Relaxed structures: Y4SiSb2

In Y4SiSb2, one Y atom in 16 was replaced by Ti, Lu or Hf. All runs used one cell of 28 atoms, in which the atoms and the lattice relaxed.

Y4SiSb2 (I-42d), relaxed in r2SCAN:
{"group": "I-42d", "cell": {"a": 8.975, "c": 9.273}, "sites": [["Sb", "8d", 0.1152, 0.25, 0.625], ["Si", "4a", 0, 0, 0], ["Y", "16e", 0.069, 0.1914, 0.2963]]}

Y4SiSb2 (I-42d), relaxed in PBEsol:
{"group": "I-42d", "cell": {"a": 8.867, "c": 9.122}, "sites": [["Sb", "8d", 0.1157, 0.25, 0.625], ["Si", "4a", 0, 0, 0], ["Y", "16e", 0.0698, 0.1891, 0.2959]]}

Y4SiSb2 (I-42d), relaxed in HSE06:
{"group": "I-42d", "cell": {"a": 8.948, "c": 9.255}, "sites": [["Sb", "8d", 0.1148, 0.25, 0.625], ["Si", "4a", 0, 0, 0], ["Y", "16e", 0.0691, 0.1913, 0.2962]]}

Ti substituting for Y in Y4SiSb2 (I-42d), 1 in 16, spin-polarized, relaxed in r2SCAN:
28
Lattice="-8.9394 -0.0004 -0.0007 -0.0003 -8.9645 -0.0143 0.0007 0.0147 9.2234" pbc="T T T"
Si -0.026 -0.031 0.009
Y -2.79 -8.357 0.423
Y -6.207 -0.61 0.467
Sb -5.526 -6.71 1.12
Sb -3.438 -2.249 1.152
Y -2.756 -5.103 1.861
Y -6.179 -3.849 1.879
Si -8.926 -4.538 2.362
Ti -8.308 -7.226 2.655
Y -0.578 -1.659 2.724
Sb -2.154 -7.884 3.432
Sb -6.699 -0.985 3.474
Y -5.142 -7.225 4.093
Y -3.837 -1.663 4.176
Si -4.462 -4.465 4.576
Y -1.678 -5.11 5.016
Y -7.23 -3.861 5.05
Sb -7.922 -6.728 5.698
Sb -1.029 -2.239 5.762
Y -1.692 -8.345 6.48
Y -7.231 -0.603 6.503
Si -4.457 0.007 6.919
Y -5.121 -6.199 7.317
Y -3.854 -2.763 7.342
Sb -2.242 -5.524 8.057
Sb -6.706 -3.437 8.071
Y -0.621 -2.781 8.799
Y -8.336 -6.206 8.903

Ti substituting for Y in Y4SiSb2 (I-42d), 1 in 16, spin-polarized, relaxed in PBEsol:
28
Lattice="-8.8042 -0.0097 -0.0172 -0.0097 -8.8224 0.0005 0.0178 -0.0005 9.0689" pbc="T T T"
Si -0.005 -0.018 0.06
Y -2.752 -8.203 0.435
Y -6.072 -0.617 0.418
Sb -5.492 -6.616 1.127
Sb -3.373 -2.216 1.13
Y -2.733 -5.046 1.846
Y -6.064 -3.781 1.854
Si -8.775 -4.537 2.319
Ti -8.185 -7.11 2.604
Y -0.571 -1.69 2.676
Sb -2.066 -7.773 3.382
Sb -6.61 -0.941 3.384
Y -5.021 -7.131 4.052
Y -3.774 -1.618 4.107
Si -4.391 -4.387 4.507
Y -1.647 -5.037 4.942
Y -7.144 -3.814 4.939
Sb -7.801 -6.658 5.547
Sb -1.011 -2.208 5.671
Y -1.664 -8.21 6.399
Y -7.139 -0.624 6.386
Si -4.393 -0.012 6.786
Y -5.05 -6.097 7.195
Y -3.785 -2.757 7.207
Sb -2.215 -5.448 7.928
Sb -6.599 -3.416 7.928
Y -8.206 -6.117 8.717
Y -0.609 -2.752 8.652

Ti substituting for Y in Y4SiSb2 (I-42d), 1 in 16, spin-polarized, relaxed in HSE06:
28
Lattice="-8.9194 -0.0002 0.004 -0.0001 -8.9414 -0.0154 -0.0042 0.0158 9.2002" pbc="T T T"
Si -0.024 -0.03 0.01
Y -2.782 -8.337 0.427
Y -6.193 -0.604 0.482
Sb -5.506 -6.689 1.108
Sb -3.436 -2.242 1.152
Y -2.749 -5.087 1.852
Y -6.166 -3.843 1.876
Si -8.91 -4.516 2.357
Ti -8.291 -7.235 2.628
Y -0.58 -1.648 2.724
Sb -2.166 -7.867 3.43
Sb -6.685 -0.988 3.476
Y -5.144 -7.206 4.073
Y -3.828 -1.658 4.167
Si -4.455 -4.455 4.567
Y -1.672 -5.099 5.002
Y -7.215 -3.852 5.045
Sb -7.909 -6.709 5.691
Sb -1.03 -2.232 5.75
Y -1.689 -8.322 6.464
Y -7.217 -0.599 6.493
Si -4.45 0.009 6.908
Y -5.108 -6.178 7.296
Y -3.85 -2.752 7.331
Sb -2.237 -5.505 8.035
Sb -6.695 -3.425 8.055
Y -0.623 -2.774 8.778
Y -8.321 -6.186 8.881

Lu substituting for Y in Y4SiSb2 (I-42d), 1 in 16, relaxed in r2SCAN:
28
Lattice="-8.962 -0.0027 -0.0019 -0.0027 -8.9599 0.0063 0.002 -0.0065 9.2597" pbc="T T T"
Si -0.009 -8.952 0.029
Y -2.782 -8.346 0.427
Y -6.21 -0.617 0.437
Sb -5.53 -6.719 1.166
Sb -3.451 -2.245 1.163
Y -2.775 -5.106 1.893
Y -6.202 -3.855 1.887
Si -8.959 -4.522 2.324
Lu -8.353 -7.249 2.733
Y -0.612 -1.725 2.743
Sb -2.209 -7.931 3.472
Sb -6.728 -1.017 3.474
Y -5.093 -7.251 4.194
Y -3.861 -1.714 4.206
Si -4.478 -4.485 4.627
Y -1.71 -5.106 5.06
Y -7.245 -3.861 5.065
Sb -7.926 -6.733 5.753
Sb -1.028 -2.245 5.789
Y -1.709 -8.347 6.531
Y -7.239 -0.622 6.523
Si -4.475 -8.963 6.947
Y -5.108 -6.202 7.375
Y -3.861 -2.767 7.376
Sb -2.243 -5.52 8.106
Sb -6.723 -3.453 8.105
Y -8.343 -6.204 8.833
Y -0.621 -2.768 8.834

Lu substituting for Y in Y4SiSb2 (I-42d), 1 in 16, relaxed in PBEsol:
28
Lattice="-8.8546 -0.0027 -0.0012 -0.0027 -8.8523 0.0055 0.0012 -0.0057 9.1105" pbc="T T T"
Si -0.006 -8.846 0.029
Y -2.766 -8.236 0.42
Y -6.11 -0.617 0.425
Sb -5.465 -6.638 1.145
Sb -3.406 -2.217 1.144
Y -2.759 -5.05 1.864
Y -6.105 -3.803 1.863
Si -8.85 -4.465 2.284
Lu -8.242 -7.183 2.681
Y -0.613 -1.686 2.697
Sb -2.184 -7.832 3.418
Sb -6.648 -1.008 3.419
Y -5.039 -7.181 4.129
Y -3.809 -1.671 4.14
Si -4.426 -4.428 4.554
Y -1.672 -5.05 4.976
Y -7.181 -3.809 4.978
Sb -7.83 -6.653 5.661
Sb -1.022 -2.217 5.697
Y -1.672 -8.238 6.428
Y -7.176 -0.623 6.424
Si -4.425 -8.856 6.836
Y -5.053 -6.107 7.252
Y -3.81 -2.755 7.254
Sb -2.217 -5.455 7.975
Sb -6.643 -3.409 7.975
Y -8.238 -6.111 8.691
Y -0.621 -2.755 8.696

Lu substituting for Y in Y4SiSb2 (I-42d), 1 in 16, relaxed in HSE06:
28
Lattice="-8.9379 -0.0019 -0.0001 -0.0019 -8.9347 0.0065 0.0001 -0.0066 9.2445" pbc="T T T"
Si -0.008 -8.927 0.022
Y -2.775 -8.323 0.423
Y -6.192 -0.615 0.439
Sb -5.503 -6.699 1.162
Sb -3.447 -2.238 1.163
Y -2.769 -5.091 1.891
Y -6.182 -3.844 1.886
Si -8.937 -4.501 2.319
Lu -8.33 -7.233 2.73
Y -0.614 -1.718 2.738
Sb -2.212 -7.915 3.469
Sb -6.709 -1.016 3.471
Y -5.082 -7.232 4.19
Y -3.851 -1.71 4.202
Si -4.467 -4.474 4.622
Y -1.706 -5.091 5.052
Y -7.228 -3.85 5.059
Sb -7.908 -6.713 5.752
Sb -1.021 -2.239 5.779
Y -1.703 -8.324 6.523
Y -7.222 -0.621 6.514
Si -4.463 -8.936 6.937
Y -5.092 -6.181 7.362
Y -3.852 -2.758 7.365
Sb -2.236 -5.498 8.093
Sb -6.705 -3.446 8.094
Y -8.32 -6.182 8.819
Y -0.621 -2.762 8.82

Hf substituting for Y in Y4SiSb2 (I-42d), 1 in 16, relaxed in r2SCAN:
28
Lattice="-8.9266 -0.0079 -0.0168 -0.0078 -8.9277 0.028 0.0173 -0.0287 9.2303" pbc="T T T"
Si -8.924 -8.925 0.116
Y -6.169 -0.622 0.43
Y -2.76 -8.304 0.473
Sb -5.556 -6.698 1.164
Sb -3.415 -2.247 1.158
Y -2.743 -5.109 1.892
Y -6.167 -3.845 1.893
Si -8.897 -4.576 2.368
Hf -8.32 -7.19 2.677
Y -0.576 -1.741 2.739
Sb -6.698 -0.973 3.45
Sb -2.147 -7.9 3.48
Y -5.104 -7.209 4.146
Y -3.837 -1.683 4.186
Si -4.447 -4.458 4.611
Y -1.684 -5.11 5.045
Y -7.223 -3.89 5.027
Sb -7.913 -6.755 5.678
Sb -1.014 -2.254 5.78
Y -1.709 -8.333 6.525
Y -7.218 -0.64 6.508
Si -4.452 -0.039 6.912
Y -5.107 -6.211 7.348
Y -3.837 -2.794 7.347
Sb -2.244 -5.528 8.082
Sb -6.687 -3.479 8.074
Y -8.322 -6.217 8.833
Y -0.604 -2.765 8.806

Hf substituting for Y in Y4SiSb2 (I-42d), 1 in 16, relaxed in PBEsol:
28
Lattice="-8.824 -0.0066 -0.0134 -0.0066 -8.819 0.0261 0.0138 -0.0269 9.0789" pbc="T T T"
Si -8.82 -8.806 0.131
Y -6.074 -0.622 0.42
Y -2.755 -8.197 0.455
Sb -5.493 -6.616 1.148
Sb -3.38 -2.216 1.141
Y -2.741 -5.048 1.868
Y -6.08 -3.79 1.865
Si -8.798 -4.528 2.31
Hf -8.212 -7.151 2.628
Y -0.587 -1.713 2.696
Sb -2.117 -7.805 3.42
Sb -6.629 -0.962 3.397
Y -5.026 -7.145 4.092
Y -3.793 -1.644 4.123
Si -4.398 -4.403 4.537
Y -7.155 -3.824 4.947
Y -1.649 -5.053 4.959
Sb -7.812 -6.668 5.581
Sb -1.012 -2.225 5.689
Y -1.67 -8.221 6.426
Y -7.156 -0.637 6.408
Si -4.405 -0.029 6.801
Y -5.05 -6.108 7.224
Y -3.792 -2.772 7.225
Sb -6.616 -3.426 7.945
Sb -2.218 -5.455 7.951
Y -8.219 -6.116 8.673
Y -0.611 -2.748 8.671

Hf substituting for Y in Y4SiSb2 (I-42d), 1 in 16, relaxed in HSE06:
28
Lattice="-8.8988 -0.0074 -0.0182 -0.0074 -8.9011 0.029 0.0187 -0.0297 9.2139" pbc="T T T"
Si -8.888 -8.902 0.119
Y -6.138 -0.62 0.425
Y -2.742 -8.275 0.482
Sb -5.534 -6.676 1.157
Sb -3.402 -2.239 1.155
Y -2.728 -5.094 1.888
Y -6.144 -3.835 1.896
Si -8.865 -4.558 2.37
Hf -8.287 -7.177 2.663
Y -0.572 -1.742 2.739
Sb -6.678 -0.957 3.441
Sb -2.139 -7.881 3.477
Y -5.088 -7.183 4.135
Y -3.827 -1.672 4.177
Si -4.436 -4.44 4.604
Y -1.682 -5.096 5.036
Y -7.206 -3.88 5.015
Sb -7.896 -6.737 5.665
Sb -1.01 -2.247 5.772
Y -1.709 -8.307 6.512
Y -7.204 -0.638 6.501
Si -4.444 -0.042 6.899
Y -5.09 -6.192 7.329
Y -3.826 -2.788 7.333
Sb -2.237 -5.508 8.068
Sb -6.664 -3.477 8.06
Y -8.297 -6.202 8.812
Y -0.599 -2.761 8.79
